Relaxed structures from a DFT study of cyclo[CCH2CH2CHCHCH2CH2CH] adsorbed on Si-terminated IrSi(011) (axes b < a < c)

They can include metastable forms and reference structures, such as a clean host or a free molecule. Learned potentials proposed many of the starting structures, and made any amorphous part.

A slab (C8H11Ir48Si48), relaxed in rev-vdW-DF2 with the first 48 atoms held:
115
Lattice="13.176 0 0 -5.5698 11.9409 0 0 0 25" pbc="T T F"
Si 6.923 2.416 6
Si -0.296 2.818 6
Si 2.237 5.401 6
Si 8.194 5.803 6
Si -2.449 8.386 6
Si 3.507 8.788 6
Si 6.04 11.371 6
Si -1.179 11.774 6
Ir 0.398 0.6 6.788
Ir 4.62 2.107 6.788
Ir 8.888 3.585 6.788
Ir -0.066 5.092 6.788
Ir 4.201 6.571 6.788
Ir 8.423 8.078 6.788
Ir -0.485 9.556 6.788
Ir 3.737 11.063 6.788
Ir 6.696 0.194 7.05
Ir 10.963 1.672 7.05
Ir 2.009 3.179 7.05
Ir 6.277 4.657 7.05
Ir -2.677 6.164 7.05
Ir 1.59 7.643 7.05
Ir 5.812 9.15 7.05
Ir -3.096 10.628 7.05
Si 2.703 0.961 7.837
Si 8.66 1.364 7.837
Si 11.193 3.947 7.837
Si 3.973 4.349 7.837
Si 6.506 6.932 7.837
Si -0.713 7.334 7.837
Si 1.82 9.917 7.837
Si 7.777 10.319 7.837
Si 12.434 0.724 8.916
Si 5.215 1.126 8.916
Si 7.747 3.709 8.916
Si 0.528 4.111 8.916
Si 3.061 6.694 8.916
Si 9.018 7.096 8.916
Si -1.625 9.68 8.916
Si 4.331 10.082 8.916
Ir 10.131 0.415 9.704
Ir 1.222 1.894 9.704
Ir 5.444 3.401 9.704
Ir 9.712 4.879 9.704
Ir 0.758 6.386 9.704
Ir 5.025 7.864 9.704
Ir -3.929 9.371 9.704
Ir 0.339 10.849 9.704
Ir 7.514 1.487 9.9
Ir 2.829 4.484 9.907
Ir 7.123 5.965 9.911
Ir 2.436 8.945 9.877
Ir 6.639 10.453 9.919
Ir -2.263 11.925 9.906
Ir -1.352 3.018 9.981
Ir -1.865 7.466 9.99
Si 3.511 2.261 10.725
Si 9.514 2.64 10.694
Si 4.821 5.631 10.708
Si 7.31 8.239 10.732
Si 0.151 8.631 10.675
Si 2.626 11.216 10.739
Si -4.553 11.598 10.735
Si -1.192 5.287 10.752
Si 0.069 2.063 11.879
Si 6.085 2.429 11.863
Si 8.632 5.056 11.886
Si 1.376 5.422 11.896
Si 3.92 8.067 11.862
Si -3.268 8.427 11.872
Si -0.797 11.064 11.882
Si 5.23 11.376 11.888
Ir 1.607 7.785 12.446
Ir 10.925 1.752 12.543
Ir 2.124 3.213 12.541
Ir 6.277 4.785 12.528
Ir 6.822 0.22 12.579
Ir 5.95 9.179 12.599
Ir -3.101 10.761 12.575
Ir 8.314 2.788 12.68
Ir -1.019 8.789 12.696
Ir 4.166 1.305 12.792
Ir -0.592 4.2 12.812
Ir 3.649 5.808 12.75
Ir -2.599 6.25 12.846
Ir 7.971 7.264 12.788
Ir 3.288 10.233 12.785
Ir 7.471 11.777 12.792
Si 9.07 0.577 13.415
Si 1.836 1.006 13.415
Si 4.389 3.593 13.386
Si 5.629 6.955 13.4
Si 8.198 9.548 13.424
Si 0.945 9.928 13.392
Si 10.271 3.854 13.543
Si -0.229 6.637 13.492
C -2.784 6.038 14.769
H 0.918 4.18 14.922
C -0.1 4.59 14.998
C 10.045 4.662 15.246
C 0.026 6.094 15.283
H -2.431 8.07 15.319
H 8.962 4.668 15.489
H -0.86 2.673 15.573
H 1.066 6.327 15.571
C -2.383 7.065 15.766
C -0.869 3.699 15.977
C -0.912 6.797 16.269
C 10.863 4.064 16.391
H -0.478 7.783 16.498
H -3.06 7.028 16.638
H 10.358 3.141 16.718
H -0.254 3.661 16.9
H -0.951 6.242 17.218
H 10.856 4.734 17.266

A slab (C8H11Ir48Si48), relaxed in rev-vdW-DF2 with the first 48 atoms held:
115
Lattice="13.176 0 0 -5.5698 11.9409 0 0 0 25" pbc="T T F"
Si 6.923 2.416 6
Si -0.296 2.818 6
Si 2.237 5.401 6
Si 8.194 5.803 6
Si -2.449 8.386 6
Si 3.507 8.788 6
Si 6.04 11.371 6
Si -1.179 11.774 6
Ir 0.398 0.6 6.788
Ir 4.62 2.107 6.788
Ir 8.888 3.585 6.788
Ir -0.066 5.092 6.788
Ir 4.201 6.571 6.788
Ir 8.423 8.078 6.788
Ir -0.485 9.556 6.788
Ir 3.737 11.063 6.788
Ir 6.696 0.194 7.05
Ir 10.963 1.672 7.05
Ir 2.009 3.179 7.05
Ir 6.277 4.657 7.05
Ir -2.677 6.164 7.05
Ir 1.59 7.643 7.05
Ir 5.812 9.15 7.05
Ir -3.096 10.628 7.05
Si 2.703 0.961 7.837
Si 8.66 1.364 7.837
Si 11.193 3.947 7.837
Si 3.973 4.349 7.837
Si 6.506 6.932 7.837
Si -0.713 7.334 7.837
Si 1.82 9.917 7.837
Si 7.777 10.319 7.837
Si 12.434 0.724 8.916
Si 5.215 1.126 8.916
Si 7.747 3.709 8.916
Si 0.528 4.111 8.916
Si 3.061 6.694 8.916
Si 9.018 7.096 8.916
Si -1.625 9.68 8.916
Si 4.331 10.082 8.916
Ir 10.131 0.415 9.704
Ir 1.222 1.894 9.704
Ir 5.444 3.401 9.704
Ir 9.712 4.879 9.704
Ir 0.758 6.386 9.704
Ir 5.025 7.864 9.704
Ir -3.929 9.371 9.704
Ir 0.339 10.849 9.704
Ir 7.521 1.527 9.859
Ir -1.384 2.972 9.924
Ir 2.834 4.488 9.907
Ir 7.114 5.956 9.913
Ir -1.845 7.475 9.916
Ir 6.637 10.463 9.904
Ir -2.262 11.925 9.91
Ir 2.438 8.953 9.952
Si 2.631 11.258 10.635
Si 3.507 2.271 10.714
Si -1.184 5.257 10.749
Si 4.825 5.615 10.738
Si 7.329 8.236 10.724
Si -4.56 11.604 10.732
Si 9.508 2.632 10.768
Si 0.115 8.625 10.768
Si 0.046 2.112 11.892
Si 6.108 2.497 11.857
Si 8.593 5.099 11.892
Si 1.425 5.443 11.888
Si 3.889 8.004 11.852
Si -3.221 8.441 11.894
Si -0.783 11.032 11.926
Si 5.181 11.442 11.903
Ir 6.825 0.259 12.341
Ir 5.94 9.194 12.512
Ir 10.916 1.79 12.645
Ir 2.134 3.229 12.555
Ir 6.283 4.809 12.601
Ir -2.534 6.231 12.607
Ir 1.561 7.771 12.553
Ir 3.245 10.163 12.63
Ir -3.104 10.785 12.576
Ir 4.176 1.31 12.757
Ir 8.325 2.84 12.801
Ir -0.518 4.297 12.796
Ir 3.671 5.819 12.798
Ir 7.989 7.292 12.789
Ir -0.989 8.853 12.848
Ir 7.447 11.8 12.783
Si 1.829 1.026 13.395
Si 4.394 3.58 13.409
Si 10.317 3.996 13.425
Si -0.284 6.582 13.447
Si 5.657 6.995 13.408
Si 8.194 9.57 13.383
Si 8.926 0.585 13.556
Si 1.021 10.038 13.604
C 3.234 11.049 14.712
H 5.355 10.751 14.921
H 6.207 0.488 15.294
C 1.851 10.621 15.26
C 4.441 10.601 15.518
H 4.37 9.514 15.717
H 2.007 9.742 15.911
C 1.02 11.68 16.01
H 0.138 11.172 16.439
H 8.127 1.119 16.646
H 10.16 0.5 16.651
C 4.633 11.358 16.861
C 7.363 0.48 17.12
H 5.661 11.149 17.199
H 6.663 1.156 17.639
C 3.668 10.979 17.95
C 2.43 11.47 18.086
H 4.016 10.23 18.668
H 1.805 11.104 18.907

A slab (C8H11Ir48Si48), relaxed in rev-vdW-DF2 with the first 48 atoms held:
115
Lattice="13.176 0 0 -5.5698 11.9409 0 0 0 25" pbc="T T F"
Si 6.923 2.416 6
Si -0.296 2.818 6
Si 2.237 5.401 6
Si 8.194 5.803 6
Si -2.449 8.386 6
Si 3.507 8.788 6
Si 6.04 11.371 6
Si -1.179 11.774 6
Ir 0.398 0.6 6.788
Ir 4.62 2.107 6.788
Ir 8.888 3.585 6.788
Ir -0.066 5.092 6.788
Ir 4.201 6.571 6.788
Ir 8.423 8.078 6.788
Ir -0.485 9.556 6.788
Ir 3.737 11.063 6.788
Ir 6.696 0.194 7.05
Ir 10.963 1.672 7.05
Ir 2.009 3.179 7.05
Ir 6.277 4.657 7.05
Ir -2.677 6.164 7.05
Ir 1.59 7.643 7.05
Ir 5.812 9.15 7.05
Ir -3.096 10.628 7.05
Si 2.703 0.961 7.837
Si 8.66 1.364 7.837
Si 11.193 3.947 7.837
Si 3.973 4.349 7.837
Si 6.506 6.932 7.837
Si -0.713 7.334 7.837
Si 1.82 9.917 7.837
Si 7.777 10.319 7.837
Si 12.434 0.724 8.916
Si 5.215 1.126 8.916
Si 7.747 3.709 8.916
Si 0.528 4.111 8.916
Si 3.061 6.694 8.916
Si 9.018 7.096 8.916
Si -1.625 9.68 8.916
Si 4.331 10.082 8.916
Ir 10.131 0.415 9.704
Ir 1.222 1.894 9.704
Ir 5.444 3.401 9.704
Ir 9.712 4.879 9.704
Ir 0.758 6.386 9.704
Ir 5.025 7.864 9.704
Ir -3.929 9.371 9.704
Ir 0.339 10.849 9.704
Ir 7.516 1.501 9.911
Ir -1.38 2.98 9.91
Ir 2.835 4.501 9.915
Ir 7.131 5.966 9.889
Ir -1.85 7.459 9.933
Ir 2.426 8.947 9.909
Ir 6.63 10.442 9.906
Ir 3.336 0.03 9.973
Si 3.524 2.3 10.731
Si 9.494 2.653 10.718
Si 4.846 5.64 10.663
Si 7.316 8.232 10.748
Si 0.129 8.622 10.736
Si 2.612 11.228 10.737
Si -4.535 11.591 10.683
Si -1.165 5.219 10.795
Si 0.051 2.085 11.818
Si 6.044 2.444 11.939
Si 8.633 5.079 11.89
Si 1.382 5.484 11.854
Si 3.903 8.11 11.873
Si -3.241 8.383 11.896
Si -0.822 11.047 11.898
Si 5.187 11.371 11.859
Ir 10.951 1.803 12.52
Ir 2.064 3.275 12.497
Ir 6.282 4.8 12.471
Ir -3.149 10.728 12.55
Ir 6.795 0.255 12.581
Ir 3.64 5.828 12.649
Ir -2.441 6.148 12.613
Ir 1.595 7.806 12.573
Ir 5.95 9.169 12.604
Ir 7.409 11.743 12.639
Ir 8.342 2.838 12.77
Ir 8.003 7.24 12.783
Ir -1.017 8.8 12.796
Ir 3.274 10.276 12.803
Ir 4.026 1.235 12.855
Ir -0.376 4.278 13.203
Si 9.064 0.618 13.411
Si 4.343 3.661 13.432
Si 10.382 3.941 13.442
Si 5.628 6.936 13.38
Si 8.194 9.539 13.413
Si 0.94 9.988 13.429
Si 1.702 0.99 13.482
Si -0.246 6.612 13.5
C 1.301 3.367 14.45
H 1.985 5.341 14.923
C 1.095 1.942 15.023
H 5.221 1.289 15.136
C 4.223 1.747 15.082
H 0.017 1.754 15.152
C 4.349 3.259 15.266
C 1.905 4.364 15.427
H 5.348 3.497 15.672
H -2.293 11.875 15.732
C 3.298 0.994 16.038
C 3.308 4.058 16.066
C 1.845 1.477 16.278
H 1.191 4.498 16.263
H 3.76 5.045 16.259
H 1.289 0.61 16.672
H 3.82 1.007 17.017
H 1.798 2.233 17.076
H 3.181 3.594 17.055

A slab (C8H11Ir48Si48), relaxed in rev-vdW-DF2 with the first 48 atoms held:
115
Lattice="13.176 0 0 -5.5698 11.9409 0 0 0 25" pbc="T T F"
Si 6.923 2.416 6
Si -0.296 2.818 6
Si 2.237 5.401 6
Si 8.194 5.803 6
Si -2.449 8.386 6
Si 3.507 8.788 6
Si 6.04 11.371 6
Si -1.179 11.774 6
Ir 0.398 0.6 6.788
Ir 4.62 2.107 6.788
Ir 8.888 3.585 6.788
Ir -0.066 5.092 6.788
Ir 4.201 6.571 6.788
Ir 8.423 8.078 6.788
Ir -0.485 9.556 6.788
Ir 3.737 11.063 6.788
Ir 6.696 0.194 7.05
Ir 10.963 1.672 7.05
Ir 2.009 3.179 7.05
Ir 6.277 4.657 7.05
Ir -2.677 6.164 7.05
Ir 1.59 7.643 7.05
Ir 5.812 9.15 7.05
Ir -3.096 10.628 7.05
Si 2.703 0.961 7.837
Si 8.66 1.364 7.837
Si 11.193 3.947 7.837
Si 3.973 4.349 7.837
Si 6.506 6.932 7.837
Si -0.713 7.334 7.837
Si 1.82 9.917 7.837
Si 7.777 10.319 7.837
Si 12.434 0.724 8.916
Si 5.215 1.126 8.916
Si 7.747 3.709 8.916
Si 0.528 4.111 8.916
Si 3.061 6.694 8.916
Si 9.018 7.096 8.916
Si -1.625 9.68 8.916
Si 4.331 10.082 8.916
Ir 10.131 0.415 9.704
Ir 1.222 1.894 9.704
Ir 5.444 3.401 9.704
Ir 9.712 4.879 9.704
Ir 0.758 6.386 9.704
Ir 5.025 7.864 9.704
Ir -3.929 9.371 9.704
Ir 0.339 10.849 9.704
Ir 7.522 1.496 9.913
Ir -1.375 2.974 9.905
Ir 2.826 4.474 9.902
Ir 7.114 5.955 9.891
Ir -1.854 7.472 9.909
Ir 2.432 8.947 9.903
Ir 6.632 10.45 9.945
Ir -2.251 11.93 9.896
Si 3.509 2.264 10.75
Si 9.506 2.648 10.728
Si -1.177 5.253 10.737
Si 4.811 5.646 10.698
Si 7.299 8.245 10.747
Si 0.131 8.623 10.722
Si 2.625 11.217 10.742
Si -4.519 11.593 10.687
Si 0.106 2.129 11.881
Si 6.126 2.453 11.881
Si 8.591 5.103 11.868
Si 1.435 5.446 11.873
Si 3.969 8.078 11.937
Si -3.275 8.459 11.904
Si -0.784 11.085 11.879
Si 5.23 11.418 11.854
Ir 6.27 4.801 12.479
Ir 1.608 7.797 12.54
Ir -3.093 10.775 12.546
Ir 6.84 0.258 12.597
Ir 10.971 1.824 12.563
Ir 2.152 3.237 12.597
Ir -2.538 6.24 12.571
Ir 3.669 5.829 12.723
Ir 7.975 7.287 12.738
Ir 7.483 11.794 12.665
Ir 4.191 1.327 12.809
Ir 8.368 2.863 12.784
Ir -0.5 4.315 12.804
Ir -1.011 8.826 12.781
Ir 5.931 9.258 12.752
Ir 3.3 10.281 12.808
Si 9.09 0.629 13.404
Si 1.837 0.996 13.403
Si 4.416 3.62 13.407
Si 10.344 4.021 13.398
Si -0.276 6.602 13.397
Si 0.96 9.98 13.404
Si 5.678 6.917 13.597
Si 8.242 9.537 13.623
H 5.924 11.017 14.727
C 6.092 9.946 14.926
C 5.719 7.155 15.428
H 3.692 7.832 15.42
C 7.577 9.844 15.4
H 7.691 6.387 15.536
H 4.057 10.078 15.563
H 7.904 10.888 15.562
C 4.967 9.53 15.869
C 6.914 6.991 16.028
C 4.623 8.027 15.98
H -4.036 8.764 16.416
C 8.105 9.072 16.644
H 5.241 9.924 16.868
H 4.41 7.765 17.03
C 7.345 7.829 17.181
H 8.188 9.785 17.482
H 6.475 8.149 17.773
H 8.022 7.289 17.862
